Relaxed structures from a DFT study of La on Hf's site in a stack of amorphous HfO2 between Ru(0001) electrodes

They can include metastable forms and reference structures, such as a clean host or a free molecule. Learned potentials proposed many of the starting structures, and made any amorphous part.

A periodic cell (Hf42LaO86Ru75), relaxed in r2SCAN:
204
Lattice="9.7515 0 0 0.3751 9.7442 0 0.8912 0.2495 27.3937" pbc="T T T"
Ru 9.506 0.251 0.019
Ru 2.352 0.893 0.045
Ru 7.603 2.206 0.026
Ru 8.343 4.726 0.036
Ru 9.11 7.319 0.003
Ru 0.439 2.756 0.104
Ru 3.868 0.413 2.033
Ru 6.479 1.067 2.014
Ru 4.608 3.025 2.014
Ru 2.739 4.994 1.976
Ru 5.352 5.645 1.989
Ru 7.976 6.263 2.021
Ru 0.862 6.906 2.016
Ru 3.496 7.563 1.995
Ru 6.123 8.217 1.98
Ru 8.729 8.855 2.037
Ru 1.616 9.511 2.05
Ru 9.109 1.706 2.108
Ru 1.985 2.369 2.127
Ru 7.244 3.652 2.101
Ru 9.871 4.33 2.1
Ru 9.478 0.182 4.198
Ru 2.373 0.832 4.18
Ru 4.996 1.496 4.161
Ru 7.61 2.131 4.192
Ru 0.479 2.803 4.196
Ru 3.116 3.495 4.173
Ru 5.73 4.132 4.15
Ru 8.372 4.76 4.192
Ru 1.27 5.413 4.183
Ru 3.865 6.041 4.171
Ru 6.487 6.7 4.168
Ru 9.123 7.35 4.19
Ru 1.991 7.988 4.186
Ru 4.625 8.642 4.161
Ru 7.237 9.287 4.162
Ru 3.848 0.385 6.304
Ru 6.494 1.045 6.302
Ru 9.115 1.699 6.339
Ru 1.987 2.352 6.264
Ru 4.612 3.041 6.292
Ru 7.208 3.65 6.304
Ru 9.868 4.319 6.329
Ru 7.995 6.232 6.321
Ru 0.86 6.906 6.35
Ru 3.494 7.551 6.311
Ru 6.105 8.198 6.309
Ru 1.601 9.497 6.332
Ru 2.747 4.963 6.368
Ru 5.37 5.618 6.359
Ru 8.74 8.849 6.351
Ru 5.012 1.579 8.281
Ru 0.564 2.792 8.327
Ru 2.36 0.845 8.376
Ru 7.517 2.143 8.359
Ru 3.131 3.368 8.36
Ru 5.722 4.077 8.364
Ru 8.379 4.611 8.376
Ru 1.249 5.425 8.442
Ru 6.543 6.729 8.419
Ru 9.074 7.307 8.401
Ru 2.019 8.023 8.364
Ru 4.576 8.578 8.357
Ru 7.199 9.342 8.362
Ru 9.504 0.139 8.475
Ru 3.876 6.043 8.504
O 1.859 2.297 10.041
O 6.827 0.208 10.299
O 8.855 3.495 10.318
O 7.785 7.059 10.292
O 1.3 5.351 10.588
O 9.402 0.189 10.802
O 3.757 5.989 10.824
La 4.554 0.433 11.035
Hf 8.979 5.475 11.017
Hf 2.147 7.377 11.016
Hf 5.748 6.345 11.138
Hf 2.876 3.972 11.238
Hf 9.869 2.07 11.27
Hf 8.256 8.748 11.542
O 4.211 2.527 11.742
O 7.051 4.962 11.68
O 9.95 7.369 11.708
O 6.041 8.197 11.824
O 2.832 9.126 11.776
O 1.31 3.307 12.307
O 9.257 4.981 13
O 3.489 4.422 13.074
O 5.379 6.188 13.199
O 2.301 7.03 13.18
O 9.243 1.852 13.299
O 8.038 7.168 13.29
O 7.682 9.63 13.328
O 4.495 0.377 13.498
Hf 4.4 2.627 13.845
O 6.277 3.216 13.811
Hf 7.274 4.898 13.79
Hf 10.078 6.739 13.821
Hf 2.905 9.425 13.82
O 2.298 1.689 13.948
Hf 6.223 8.082 13.921
Hf 0.854 3.068 14.363
Hf 3.63 5.978 14.418
O 10.461 8.839 14.42
O 1.498 5.103 14.666
O 4.297 8.012 14.707
Hf 8.445 0.677 14.811
O 6.726 6.233 15.25
O 8.659 4.003 15.287
O 4.269 4.315 15.381
O 4.393 1.717 15.778
O 9.576 6.695 15.852
O 6.506 8.784 15.88
O 2.696 9.568 15.918
O 9.902 1.661 15.965
O 7.33 1.625 16.204
O 2.602 6.856 16.237
O 1.951 3.215 16.306
O 8.893 9.029 16.49
Hf 4.692 9.554 16.469
Hf 1.147 8.431 16.562
Hf 1.334 5.202 16.73
Hf 7.642 7.156 16.752
Hf 4.039 3.252 17.046
Hf 7.97 3.446 17.07
O 5.964 3.645 17.74
O 5.332 6.592 17.698
Hf 1.015 2.009 17.827
Hf 7.476 0.355 17.939
O 3.078 4.877 17.9
O 7.869 5.442 17.866
O 5.521 0.743 17.996
O 9.934 4.001 17.974
O 0.997 6.748 18.133
O 3.915 8.873 18.177
O 1.095 9.697 18.201
O 3.018 1.886 18.314
Hf 3.376 6.899 18.387
O 8.53 2.025 18.493
O 7.506 8.18 18.521
Hf 6.046 5.285 18.996
Hf 4.34 0.812 19.651
Hf 9.624 5.575 19.745
O 4.327 6.106 20.067
O 2.457 7.625 20.063
O 8.661 9.808 20.069
O 7.375 6.213 20.248
Hf 1.049 9.066 20.223
O 1.568 4.863 20.345
O 10.424 1.63 20.446
O 8.464 4.002 20.373
O 5.559 8.792 20.434
O 9.54 7.493 20.505
O 6.178 1.482 20.629
O 5.64 4.127 20.659
Hf 7.496 8.183 20.694
Hf 8.361 2.049 20.807
O 3.218 9.772 20.802
O 3.633 2.504 20.895
Hf 3.267 4.596 21.293
Hf 4.041 7.812 21.401
Hf 7.055 5.063 21.972
Hf 2.041 1.481 22.074
Hf 5.352 2.448 22.221
O 5.903 6.866 22.202
O 1.263 9.321 22.241
O 2.978 6.266 22.437
O 7.338 3.066 22.457
O 8.927 5.678 22.478
O 8.873 1.293 22.749
O 2.049 3.476 22.717
O 7.732 8.599 22.761
O 4.784 4.265 22.936
O 4.011 1.17 22.999
O 4.103 8.356 23.392
Hf 9.463 9.125 23.578
O 6.985 5.347 24.094
O 10.402 7.412 24.092
Hf 6.209 7.476 24.13
O 1.748 1.296 24.162
Hf 2.672 6.914 24.31
Hf 8.015 2.24 24.353
O 6.014 2.363 24.421
Hf 9.153 5.797 24.415
O 9.384 3.689 24.492
Hf 3.572 0.252 24.744
Hf 1.675 3.266 24.713
Hf 5.358 4.296 24.933
O 4.624 6.299 25.048
O 1.635 5.338 25.077
O 8.506 0.444 25.197
O 7.967 7.367 25.196
O 3.593 3.462 25.302
O 5.718 9.107 25.256
O 2.63 8.609 25.401
Ru 5.888 1.805 27.337
Ru 2.047 5.608 27.304
Ru 4.741 6.297 27.269
Ru 7.458 6.956 27.273
Ru 5.531 8.944 27.323
Ru 8.185 9.612 27.311
Ru 3.914 3.661 27.371
Ru 6.683 4.343 27.39
Ru 2.86 8.305 27.389

A periodic cell (Hf42LaO86Ru75), relaxed in r2SCAN:
204
Lattice="9.7515 0 0 0.3751 9.7442 0 0.8912 0.2495 27.3937" pbc="T T T"
Ru 2.218 0.93 0.038
Ru 7.477 2.244 0.034
Ru 5.665 4.127 0.01
Ru 8.218 4.755 0.043
Ru 0.321 2.794 0.098
Ru 3.722 0.451 2.031
Ru 6.348 1.101 2.004
Ru 4.467 3.063 2.016
Ru 2.601 5.028 1.973
Ru 5.209 5.678 1.992
Ru 7.843 6.299 2.018
Ru 0.73 6.945 1.995
Ru 3.354 7.596 1.983
Ru 5.987 8.255 1.986
Ru 8.594 8.895 2.031
Ru 1.473 9.548 2.038
Ru 8.978 1.746 2.104
Ru 1.845 2.41 2.118
Ru 7.102 3.697 2.108
Ru 9.734 4.368 2.097
Ru 4.845 1.535 4.148
Ru 4.458 8.684 4.138
Ru 9.342 0.22 4.186
Ru 2.219 0.879 4.19
Ru 7.47 2.164 4.178
Ru 0.326 2.848 4.205
Ru 2.961 3.529 4.188
Ru 5.564 4.164 4.152
Ru 8.23 4.801 4.186
Ru 1.116 5.455 4.186
Ru 3.701 6.076 4.169
Ru 6.329 6.744 4.158
Ru 8.993 7.398 4.184
Ru 1.844 8.029 4.19
Ru 7.103 9.326 4.152
Ru 6.35 1.09 6.238
Ru 3.694 0.445 6.305
Ru 8.962 1.741 6.347
Ru 1.809 2.407 6.298
Ru 4.436 3.065 6.286
Ru 7.073 3.689 6.268
Ru 9.725 4.371 6.337
Ru 5.203 5.654 6.325
Ru 7.827 6.308 6.256
Ru 3.323 7.582 6.319
Ru 5.955 8.269 6.26
Ru 1.462 9.539 6.339
Ru 2.592 4.996 6.401
Ru 0.71 6.947 6.374
Ru 8.593 8.886 6.366
Ru 4.907 1.544 8.277
Ru 5.577 4.168 8.346
Ru 8.11 4.78 8.275
Ru 6.312 6.761 8.315
Ru 4.416 8.638 8.343
Ru 9.352 0.215 8.446
Ru 2.229 0.926 8.383
Ru 7.431 2.172 8.363
Ru 9.984 2.864 8.388
Ru 2.96 3.397 8.403
Ru 8.864 7.319 8.447
Ru 1.865 8.065 8.4
Ru 7.06 9.31 8.388
Ru 1.131 5.48 8.483
Ru 3.759 6.071 8.508
O 6.383 1.052 9.767
O 2.478 2.074 10.21
O 9.51 2.947 10.424
O 8.192 6.781 10.469
O 9.18 0.338 10.573
O 1.32 5.503 10.693
Hf 9.089 4.842 10.923
O 3.891 6.086 10.857
La 4.429 0.485 11.044
Hf 5.994 6.244 11.03
Hf 2.146 7.375 11.086
Hf 3.067 3.995 11.261
Hf 8.439 8.656 11.339
Hf 0.852 1.523 11.445
O 7.122 4.763 11.686
O 6.33 8.16 11.653
O 4.486 2.601 11.772
O 2.482 9.456 11.823
O 10.053 7.693 12.02
O 1.497 3.329 12.312
O 9.322 5.121 12.92
O 3.745 4.48 13.049
O 2.536 7.113 13.161
O 7.968 9.473 13.21
O 9.674 1.572 13.295
O 4.691 0.237 13.37
O 5.688 6.24 13.367
O 6.514 3.081 13.838
Hf 6.315 8.226 13.792
O 2.577 1.635 13.894
Hf 4.616 2.642 13.857
Hf 7.459 4.811 13.861
Hf 10.171 6.717 13.91
Hf 2.971 9.341 13.921
O 8.059 7.021 14.17
Hf 1.095 2.988 14.384
Hf 3.811 5.985 14.428
O 0.934 8.736 14.516
O 1.685 5.101 14.618
O 4.436 8.032 14.711
Hf 8.661 0.596 14.789
O 9.006 3.753 15.099
O 4.403 4.25 15.358
O 4.59 1.63 15.753
O 7.087 5.217 15.813
O 6.585 8.586 15.84
O 10.137 1.505 15.958
O 9.806 6.579 15.985
O 2.851 9.547 15.959
O 7.524 1.585 16.142
O 2.815 6.816 16.225
O 2.12 3.164 16.274
O 9.034 8.967 16.405
Hf 4.842 9.475 16.505
Hf 7.747 7.006 16.628
Hf 1.287 8.374 16.633
Hf 1.553 5.158 16.712
Hf 8.038 3.56 16.895
Hf 4.206 3.175 17.043
O 5.488 6.562 17.707
Hf 1.106 1.995 17.81
O 6.073 3.581 17.797
O 10.047 3.982 17.847
Hf 7.675 0.33 17.877
O 3.264 4.812 17.892
O 5.694 0.638 17.997
O 8.083 5.432 18.06
O 1.258 6.743 18.138
O 4.012 8.831 18.197
O 1.15 9.685 18.215
O 3.146 1.827 18.284
Hf 3.517 6.841 18.418
O 7.741 8.103 18.417
O 8.593 2.084 18.459
Hf 6.182 5.237 19.026
Hf 4.452 0.767 19.637
Hf 9.65 5.586 19.659
O 8.772 9.813 20.015
O 4.426 6.026 20.096
O 2.59 7.61 20.084
O 1.627 4.846 20.244
Hf 1.171 9.038 20.223
O 7.454 6.231 20.323
O 0.761 1.613 20.423
O 5.651 8.712 20.394
O 8.653 4.017 20.46
O 9.652 7.475 20.482
O 6.241 1.419 20.649
Hf 7.615 8.219 20.614
O 5.859 4.072 20.672
Hf 8.44 2.069 20.763
O 3.33 9.768 20.811
O 3.702 2.53 20.869
Hf 3.226 4.593 21.288
Hf 4.143 7.776 21.425
Hf 7.14 5.081 22.025
Hf 2.107 1.48 22.051
Hf 5.41 2.467 22.19
O 1.339 9.31 22.238
O 5.893 6.807 22.275
O 2.973 6.275 22.439
O 7.394 3.064 22.472
O 8.981 5.701 22.587
O 8.936 1.307 22.718
O 2.037 3.48 22.689
O 7.793 8.57 22.704
O 4.791 4.262 22.922
O 4.054 1.197 22.992
O 4.144 8.367 23.4
Hf 9.499 9.142 23.533
O 1.779 1.312 24.142
O 6.992 5.339 24.151
Hf 6.19 7.462 24.165
O 10.391 7.453 24.175
Hf 8.037 2.234 24.332
Hf 2.659 6.938 24.301
O 6.032 2.372 24.425
Hf 9.159 5.818 24.506
O 9.381 3.689 24.557
Hf 3.597 0.278 24.727
Hf 1.67 3.273 24.685
Hf 5.339 4.286 24.908
O 1.633 5.348 25.07
O 4.595 6.298 25.055
O 8.531 0.438 25.168
O 3.573 3.455 25.299
O 7.933 7.377 25.262
O 5.721 9.127 25.273
O 2.655 8.636 25.382
Ru 5.767 1.837 27.34
Ru 1.923 5.634 27.29
Ru 4.621 6.327 27.266
Ru 7.327 6.979 27.296
Ru 5.417 8.975 27.326
Ru 8.058 9.639 27.315
Ru 10.255 0.534 27.388
Ru 3.803 3.692 27.369
Ru 9.869 7.603 27.381
Ru 2.745 8.346 27.372

A periodic cell (Hf42LaO86Ru75), relaxed in r2SCAN:
204
Lattice="9.7515 0 0 0.3751 9.7442 0 0.8912 0.2495 27.3937" pbc="T T T"
Ru 9.524 0.219 0.023
Ru 7.62 2.173 0.027
Ru 8.358 4.693 0.03
Ru 9.125 7.286 0.003
Ru 1.981 8.027 -0.003
Ru 2.37 0.865 0.05
Ru 0.454 2.724 0.102
Ru 3.883 0.381 2.039
Ru 6.495 1.031 2.01
Ru 4.623 2.992 2.015
Ru 2.757 4.959 1.977
Ru 5.366 5.609 1.984
Ru 7.99 6.226 2.018
Ru 0.877 6.872 2.018
Ru 3.511 7.529 1.996
Ru 6.138 8.18 1.982
Ru 8.744 8.819 2.038
Ru 9.126 1.671 2.111
Ru 2.001 2.335 2.13
Ru 7.26 3.62 2.096
Ru 9.888 4.295 2.098
Ru 1.634 9.478 2.055
Ru 5.741 4.09 4.146
Ru 9.496 0.147 4.194
Ru 2.392 0.797 4.188
Ru 5.007 1.463 4.161
Ru 7.628 2.099 4.187
Ru 0.494 2.767 4.201
Ru 3.139 3.452 4.184
Ru 8.388 4.716 4.196
Ru 1.284 5.373 4.182
Ru 3.877 6 4.173
Ru 6.5 6.661 4.168
Ru 9.14 7.309 4.188
Ru 2.007 7.947 4.187
Ru 4.635 8.603 4.152
Ru 7.253 9.247 4.157
Ru 3.866 0.352 6.324
Ru 6.52 1.006 6.261
Ru 2.005 2.314 6.268
Ru 4.629 2.999 6.314
Ru 7.224 3.611 6.298
Ru 9.887 4.277 6.339
Ru 8.015 6.186 6.315
Ru 3.505 7.508 6.307
Ru 6.114 8.153 6.296
Ru 8.761 8.796 6.34
Ru 1.619 9.456 6.327
Ru 9.128 1.672 6.353
Ru 2.763 4.914 6.379
Ru 5.385 5.568 6.367
Ru 0.878 6.862 6.354
Ru 5.067 1.468 8.313
Ru 0.6 2.754 8.329
Ru 7.21 9.264 8.336
Ru 2.363 0.801 8.372
Ru 7.55 2.063 8.367
Ru 3.157 3.318 8.381
Ru 5.735 4.075 8.381
Ru 8.392 4.542 8.396
Ru 1.265 5.388 8.45
Ru 6.548 6.668 8.396
Ru 9.09 7.275 8.399
Ru 2.016 7.991 8.372
Ru 4.592 8.529 8.362
Ru 9.505 0.114 8.464
Ru 3.896 5.996 8.506
O 6.512 0.9 9.836
O 1.869 2.299 10.083
O 7.825 7.119 10.285
O 8.845 3.54 10.408
O 1.293 5.41 10.625
O 9.174 0.285 10.789
O 3.754 6.047 10.827
La 4.363 0.493 11.03
Hf 8.966 5.506 10.998
Hf 2.132 7.41 10.999
Hf 5.74 6.468 11.098
Hf 2.87 4.038 11.247
Hf 9.88 2.107 11.287
Hf 8.279 8.722 11.626
O 7.012 5.093 11.712
O 6.149 8.382 11.689
O 4.196 2.581 11.768
O 9.938 7.44 11.75
O 2.694 9.201 11.809
O 1.307 3.377 12.333
O 9.231 5.084 13.002
O 3.53 4.507 13.068
O 5.294 6.447 13.136
O 2.303 7.096 13.222
O 9.276 1.877 13.318
O 7.656 9.771 13.297
O 8.022 7.329 13.351
O 4.488 0.341 13.469
O 6.276 3.28 13.808
Hf 7.283 4.952 13.807
Hf 10.083 6.785 13.848
Hf 4.4 2.703 13.853
Hf 6.134 8.277 13.868
Hf 2.839 9.447 13.871
O 2.316 1.722 13.955
Hf 0.865 3.096 14.383
Hf 3.644 6.049 14.435
O 10.454 8.888 14.434
O 1.495 5.137 14.672
Hf 8.431 0.722 14.824
O 4.266 8.1 14.793
O 6.657 6.205 15.247
O 8.658 4.035 15.272
O 4.246 4.342 15.375
O 4.39 1.742 15.761
O 9.553 6.726 15.865
O 6.486 8.831 15.851
O 9.877 1.714 15.983
O 2.649 9.632 15.963
O 7.309 1.664 16.207
O 2.584 6.894 16.24
O 1.946 3.241 16.317
O 8.874 9.068 16.482
Hf 4.661 9.584 16.49
Hf 1.115 8.455 16.6
Hf 1.334 5.231 16.738
Hf 7.58 7.178 16.722
Hf 4.034 3.27 17.045
Hf 7.969 3.477 17.066
O 5.956 3.667 17.732
O 5.33 6.635 17.686
Hf 1.004 2.036 17.842
O 7.847 5.469 17.841
Hf 7.467 0.38 17.945
O 3.084 4.906 17.894
O 5.511 0.765 17.999
O 9.929 4.036 17.981
O 1.008 6.779 18.142
O 3.897 8.899 18.197
O 1.07 9.725 18.22
O 3.016 1.909 18.314
Hf 3.362 6.927 18.399
O 8.525 2.053 18.492
O 7.498 8.2 18.504
Hf 6.037 5.312 18.982
Hf 4.338 0.835 19.663
Hf 9.628 5.587 19.776
O 4.327 6.134 20.06
O 2.448 7.642 20.08
O 8.65 9.828 20.065
O 7.366 6.232 20.236
Hf 1.044 9.087 20.24
O 1.578 4.875 20.349
O 8.449 4.018 20.359
O 5.557 8.815 20.437
O 10.42 1.654 20.453
O 9.532 7.516 20.507
O 6.176 1.503 20.63
O 5.625 4.15 20.646
Hf 7.49 8.198 20.692
Hf 8.356 2.065 20.808
O 3.214 9.79 20.808
O 3.637 2.514 20.902
Hf 3.284 4.607 21.298
Hf 4.04 7.831 21.408
Hf 7.04 5.076 21.96
Hf 2.046 1.501 22.084
Hf 5.357 2.454 22.234
O 5.902 6.884 22.199
O 1.259 9.344 22.249
O 8.93 5.68 22.44
O 2.991 6.274 22.438
O 7.343 3.084 22.45
O 8.851 1.288 22.747
O 2.068 3.491 22.726
O 7.732 8.604 22.758
O 4.806 4.28 22.931
O 4.015 1.177 23.008
O 4.097 8.366 23.396
Hf 9.461 9.126 23.588
O 6.999 5.36 24.08
O 10.416 7.405 24.054
Hf 6.226 7.486 24.13
O 1.751 1.307 24.165
Hf 2.684 6.917 24.315
Hf 8.025 2.249 24.354
O 6.026 2.371 24.413
Hf 9.165 5.798 24.382
O 9.399 3.698 24.471
Hf 1.689 3.274 24.733
Hf 3.569 0.254 24.752
Hf 5.377 4.307 24.939
O 4.638 6.301 25.044
O 1.644 5.343 25.079
O 8.512 0.452 25.201
O 7.995 7.374 25.179
O 3.615 3.461 25.295
O 5.722 9.108 25.254
O 2.622 8.61 25.406
Ru 5.902 1.772 27.342
Ru 2.064 5.583 27.305
Ru 4.755 6.274 27.269
Ru 7.472 6.923 27.267
Ru 5.547 8.917 27.324
Ru 8.198 9.579 27.317
Ru 3.93 3.63 27.371
Ru 6.698 4.311 27.383

A periodic cell (Hf42LaO86Ru75), relaxed in r2SCAN:
204
Lattice="9.7515 0 0 0.3751 9.7442 0 0.8912 0.2495 27.3937" pbc="T T T"
Ru 9.492 0.283 0.009
Ru 2.332 0.923 0.045
Ru 7.587 2.236 0.018
Ru 8.328 4.756 0.041
Ru 0.428 2.786 0.106
Ru 3.852 0.443 2.03
Ru 6.464 1.098 2
Ru 4.594 3.058 2.008
Ru 2.723 5.024 1.974
Ru 5.336 5.673 1.987
Ru 7.961 6.295 2.015
Ru 0.846 6.935 2.007
Ru 3.481 7.592 1.991
Ru 6.106 8.249 1.977
Ru 8.711 8.886 2.027
Ru 1.599 9.541 2.043
Ru 9.092 1.737 2.1
Ru 1.969 2.4 2.126
Ru 7.223 3.685 2.098
Ru 9.854 4.36 2.102
Ru 5.709 4.161 4.147
Ru 4.606 8.673 4.15
Ru 9.46 0.214 4.187
Ru 2.357 0.862 4.173
Ru 4.976 1.529 4.153
Ru 7.592 2.165 4.185
Ru 0.459 2.833 4.19
Ru 3.102 3.526 4.169
Ru 8.352 4.789 4.187
Ru 1.251 5.444 4.176
Ru 3.847 6.071 4.167
Ru 6.468 6.73 4.163
Ru 9.107 7.38 4.182
Ru 1.973 8.017 4.178
Ru 7.219 9.316 4.151
Ru 3.833 0.42 6.3
Ru 6.475 1.08 6.279
Ru 9.094 1.735 6.329
Ru 1.972 2.385 6.251
Ru 4.593 3.076 6.295
Ru 7.187 3.686 6.3
Ru 9.85 4.353 6.322
Ru 7.977 6.261 6.31
Ru 0.846 6.94 6.341
Ru 3.471 7.584 6.304
Ru 6.083 8.224 6.295
Ru 8.723 8.875 6.334
Ru 1.585 9.525 6.32
Ru 2.728 4.994 6.368
Ru 5.35 5.648 6.363
Ru 5.003 1.605 8.276
Ru 0.552 2.828 8.306
Ru 4.56 8.607 8.346
Ru 7.169 9.375 8.328
Ru 9.492 0.191 8.437
Ru 2.342 0.877 8.354
Ru 7.492 2.158 8.357
Ru 3.106 3.403 8.368
Ru 5.699 4.119 8.368
Ru 8.36 4.634 8.373
Ru 1.228 5.466 8.439
Ru 6.513 6.76 8.433
Ru 9.057 7.343 8.395
Ru 1.996 8.054 8.367
Ru 3.852 6.083 8.496
O 1.866 2.382 10.034
O 6.765 0.493 10.229
O 7.805 7.146 10.222
O 8.835 3.551 10.366
O 1.253 5.432 10.609
O 9.435 0.293 10.669
O 3.706 6.098 10.868
La 4.43 0.455 11.005
Hf 8.936 5.54 10.987
Hf 5.7 6.381 11.109
Hf 2.019 7.418 11.083
Hf 2.882 4.054 11.24
Hf 9.917 2.158 11.269
Hf 8.237 8.942 11.299
O 4.162 2.542 11.706
O 7.021 5.087 11.704
O 6.117 8.22 11.744
O 9.774 7.461 11.842
O 2.754 9.159 11.816
O 1.329 3.411 12.341
O 3.624 4.482 13.02
O 9.187 5.131 12.966
O 2.26 6.97 13.148
O 9.377 1.775 13.245
O 7.837 9.521 13.216
O 4.616 0.382 13.417
O 5.503 6.281 13.396
O 6.344 3.137 13.708
Hf 4.456 2.625 13.815
Hf 6.166 8.273 13.83
O 2.401 1.683 13.918
Hf 7.301 4.848 13.871
Hf 10.034 6.726 13.93
Hf 2.837 9.433 13.867
O 7.885 7.062 14.215
Hf 0.934 3.038 14.393
Hf 3.638 5.999 14.404
O 10.552 8.792 14.428
O 4.244 8.088 14.621
O 1.526 5.089 14.66
Hf 8.522 0.679 14.779
O 8.847 3.799 15.137
O 4.251 4.276 15.342
O 4.455 1.682 15.752
O 6.919 5.236 15.817
O 10.004 1.538 15.93
O 6.399 8.6 15.874
O 9.681 6.616 15.987
O 2.705 9.571 15.963
O 7.375 1.625 16.132
O 2.689 6.846 16.217
O 1.985 3.183 16.299
O 8.895 9.01 16.365
Hf 4.683 9.538 16.506
Hf 7.595 7.023 16.617
Hf 1.154 8.408 16.607
Hf 1.431 5.184 16.737
Hf 7.912 3.593 16.924
Hf 4.084 3.221 17.033
O 5.384 6.585 17.719
Hf 0.998 2.014 17.803
O 5.947 3.61 17.818
Hf 7.555 0.351 17.865
O 9.938 4.01 17.884
O 3.143 4.849 17.894
O 5.578 0.673 17.988
O 7.97 5.458 18.048
O 1.144 6.779 18.143
O 3.905 8.863 18.207
O 1.031 9.702 18.197
O 3.038 1.845 18.278
O 8.49 2.097 18.445
Hf 3.412 6.873 18.413
O 7.638 8.13 18.408
Hf 6.077 5.264 19.043
Hf 4.357 0.795 19.637
Hf 9.562 5.607 19.659
O 8.682 9.831 20.004
O 4.327 6.04 20.092
O 2.502 7.625 20.09
Hf 1.084 9.055 20.213
O 1.535 4.873 20.265
O 7.387 6.247 20.315
O 10.428 1.621 20.424
O 5.565 8.734 20.395
O 8.564 4.031 20.46
O 9.564 7.5 20.481
O 6.164 1.442 20.635
Hf 7.53 8.239 20.6
O 5.778 4.101 20.695
Hf 8.361 2.074 20.762
O 3.244 9.779 20.812
O 3.625 2.545 20.863
Hf 3.138 4.605 21.3
Hf 4.067 7.784 21.424
Hf 7.107 5.087 22.017
Hf 2.034 1.477 22.06
Hf 5.342 2.486 22.183
O 1.254 9.311 22.235
O 5.825 6.794 22.263
O 7.333 3.069 22.467
O 2.906 6.29 22.451
O 8.949 5.723 22.582
O 8.854 1.29 22.716
O 1.967 3.477 22.695
O 7.711 8.564 22.695
O 4.697 4.258 22.943
O 3.996 1.204 22.976
O 4.098 8.378 23.399
Hf 9.421 9.118 23.534
O 1.738 1.303 24.149
O 6.959 5.322 24.139
Hf 6.161 7.464 24.141
O 10.369 7.467 24.222
Hf 7.987 2.233 24.325
Hf 2.636 6.952 24.32
O 5.985 2.366 24.422
O 9.349 3.68 24.549
Hf 9.134 5.811 24.501
Hf 3.589 0.297 24.727
Hf 1.638 3.267 24.698
Hf 5.297 4.288 24.901
O 1.635 5.34 25.069
O 4.583 6.304 25.058
O 8.456 0.43 25.157
O 7.909 7.372 25.213
O 3.554 3.406 25.318
O 5.71 9.126 25.256
O 2.662 8.65 25.412
Ru 5.879 1.837 27.328
Ru 2.031 5.63 27.296
Ru 4.725 6.32 27.267
Ru 7.439 6.986 27.277
Ru 5.517 8.974 27.318
Ru 8.17 9.642 27.294
Ru 3.901 3.687 27.375
Ru 6.665 4.375 27.385
Ru 9.989 7.601 27.382
Ru 2.85 8.336 27.386
